Relaxed surfaces of Sr2C3 (I-43d)

Miller indices refer to the conventional cell with roughly a = 9.0 Å. A slab's termination, or an adsorbate's site, needn't be the most stable one. Unless it was free, the lattice is the bulk crystal's, which may come from another functional.

A (411) slab (60 C and 40 Sr atoms), relaxed in r2SCAN with the first 40 atoms held:
100
Lattice="12.7139 0 0 -6.357 13.4851 0 0 0 26.5537" pbc="T T F"
C -3.52 12.414 11.249
C 4.768 11.077 11.289
C 7.946 0.91 11.437
C 6.015 6.316 11.477
Sr 3.178 5.137 11.605
C 5.109 7.17 11.779
Sr 10.262 2.419 11.938
Sr 7.084 9.161 11.938
C -1.931 7.814 12.007
Sr 6.357 13.25 12.09
C 1.589 7.331 12.348
C -2.837 8.668 12.309
C 0.342 2.57 12.536
C 4.768 10.65 12.497
Sr 3.178 1.391 12.665
C 1.248 3.424 12.838
Sr -0.727 5.416 12.997
Sr 2.452 12.158 12.997
C 8.288 4.068 13.066
Sr 0 9.504 13.15
C 4.768 3.585 13.408
C 9.194 4.922 13.368
C 1.589 6.904 13.556
C -0.342 12.309 13.596
Sr -3.178 11.13 13.724
C -1.248 13.163 13.898
C 10.783 0.322 14.126
Sr 7.084 1.67 14.057
Sr 3.905 8.412 14.057
Sr 6.357 5.758 14.209
C 9.877 1.176 14.428
C -4.768 13.324 14.467
C 4.768 3.158 14.616
C 6.699 8.563 14.655
Sr -3.178 7.384 14.784
C 7.605 9.417 14.957
Sr 2.452 4.666 15.116
Sr 5.63 11.409 15.116
C 1.931 10.061 15.185
Sr 0 2.012 15.269
Sr 3.754 3.928 7.699
C 6.315 4.392 8.147
Sr 9.054 2.77 8.208
Sr 2.738 0.286 8.587
Sr 5.788 7.044 8.732
C 7.335 4.731 8.808
C 2.081 5.624 9.027
C 3.02 6.474 9.026
Sr 6.246 11.293 8.971
C 7.591 9.069 9.114
C 8.336 8.055 9.231
C 0.113 0.581 9.351
Sr 2.918 12.584 9.474
C 11.596 0.63 9.66
C 10.726 4.117 9.698
Sr 0.673 3.204 9.762
Sr -2.629 9.993 9.86
Sr 0.031 7.196 10.043
C 3.452 2.717 10.061
C 4.308 1.78 10.246
C 8.206 1.469 10.312
C -1.319 4.918 10.425
C 0.149 10.209 10.353
Sr 3.196 8.91 10.592
Sr 8.881 5.972 10.721
C 1.185 10.804 10.804
Sr -0.685 12.998 10.888
Sr 6.359 3.419 10.967
C -4.473 11.561 11.209
C -1.141 9.143 15.512
C -4.88 12.847 15.645
C -1.182 5.611 15.67
C -2.123 9.883 15.79
C 2.519 11.052 15.753
C -0.225 4.821 15.946
C 4.316 6.438 16.007
Sr 9.46 3.707 16.08
Sr 0.785 7.586 16.163
Sr 3.844 0.713 16.257
C 8.206 6.147 16.638
C 3.627 7.333 16.616
Sr -0.161 11.586 16.628
C 6.649 0.93 16.788
C 7.519 1.845 16.777
Sr 3.194 13.476 16.994
C 7.364 5.309 17.059
C 1.833 2.325 17.329
Sr 5.448 3.654 17.3
Sr 6.251 7.8 17.269
Sr -4.091 10.664 17.26
C 2.791 3.132 17.441
C 11.166 2.125 17.584
C 5.849 10.474 17.882
C 5.213 11.573 17.856
Sr 3.154 9.625 18.073
C -2.222 12.398 18.217
Sr 0.581 0.175 18.514
Sr 0.306 4.234 18.474
C -3.308 12.741 18.742
C 11.482 2.131 18.802

A (111) slab (48 C and 32 Sr atoms), relaxed in r2SCAN with the first 37 atoms held:
80
Lattice="12.7139 0 0 6.357 11.0106 0 0 0 26.968" pbc="T T F"
Sr 12.714 7.34 11.482
C 5.109 1.115 11.611
Sr 11.987 3.25 11.593
C 9.194 3.867 11.611
C 4.768 6.028 11.611
Sr 16.619 8.756 11.593
Sr 9.535 10.015 11.593
C 10.783 0.72 12.169
C 1.589 1.312 12.169
C 6.699 8.978 12.169
Sr 6.357 3.67 12.78
C 9.877 0.197 12.908
C 1.589 2.358 12.908
Sr 15.165 5.086 12.89
Sr 9.535 6.345 12.89
C 7.605 8.455 12.908
Sr 13.441 10.591 12.89
C 12.372 5.308 13.466
C 14.645 8.061 13.466
C 11.125 8.652 13.466
Sr 0 0 14.078
Sr 3.905 1.415 14.188
Sr 9.535 2.674 14.188
C 11.466 4.785 14.206
Sr 5.63 6.921 14.188
C 15.551 7.538 14.206
C 11.125 9.698 14.206
C 6.699 1.638 14.764
C 4.426 4.39 14.764
C 7.946 4.982 14.764
Sr 12.714 7.34 15.375
C 7.605 1.115 15.503
Sr 13.441 3.25 15.486
C 3.52 3.867 15.503
C 7.946 6.028 15.503
Sr 8.809 8.756 15.486
Sr 15.892 10.015 15.486
Sr 13.284 2.71 7.481
Sr 8.419 9.162 7.481
Sr 16.439 10.149 7.481
C 2.112 0.808 8.522
C 10.958 1.425 8.522
C 6.001 8.777 8.522
Sr 10.097 5.137 8.92
Sr 15.931 6.176 8.92
Sr 12.114 10.708 8.92
C 3.074 0.138 9.023
C 11.057 2.593 9.023
C 4.939 8.279 9.023
C 13.826 4.29 9.501
C 9.516 7.903 9.501
C 14.8 9.829 9.501
Sr 0 0 10.145
Sr 8.839 1.513 10.301
Sr 3.248 2.6 10.301
Sr 6.985 6.898 10.301
C 13.911 5.13 10.457
C 10.201 7.409 10.457
C 14.03 9.482 10.457
C 6.221 1.389 11.053
C 8.401 4.693 11.053
C 4.449 4.929 11.053
C 1.794 0.748 15.963
C 11.169 1.18 15.963
C 6.108 9.083 15.963
C 2.839 0.355 16.553
C 10.987 2.281 16.553
C 5.245 8.375 16.553
Sr 6.357 3.67 16.674
Sr 10.136 4.862 16.98
Sr 16.149 6.347 16.98
Sr 11.857 10.812 16.98
C 13.68 5.449 17.204
C 10.593 7.449 17.204
C 13.869 9.123 17.204
Sr 0 0 17.691
C 12.649 5.022 17.786
C 14.754 8.443 17.786
C 10.739 8.556 17.786
Sr 12.714 7.34 19.009
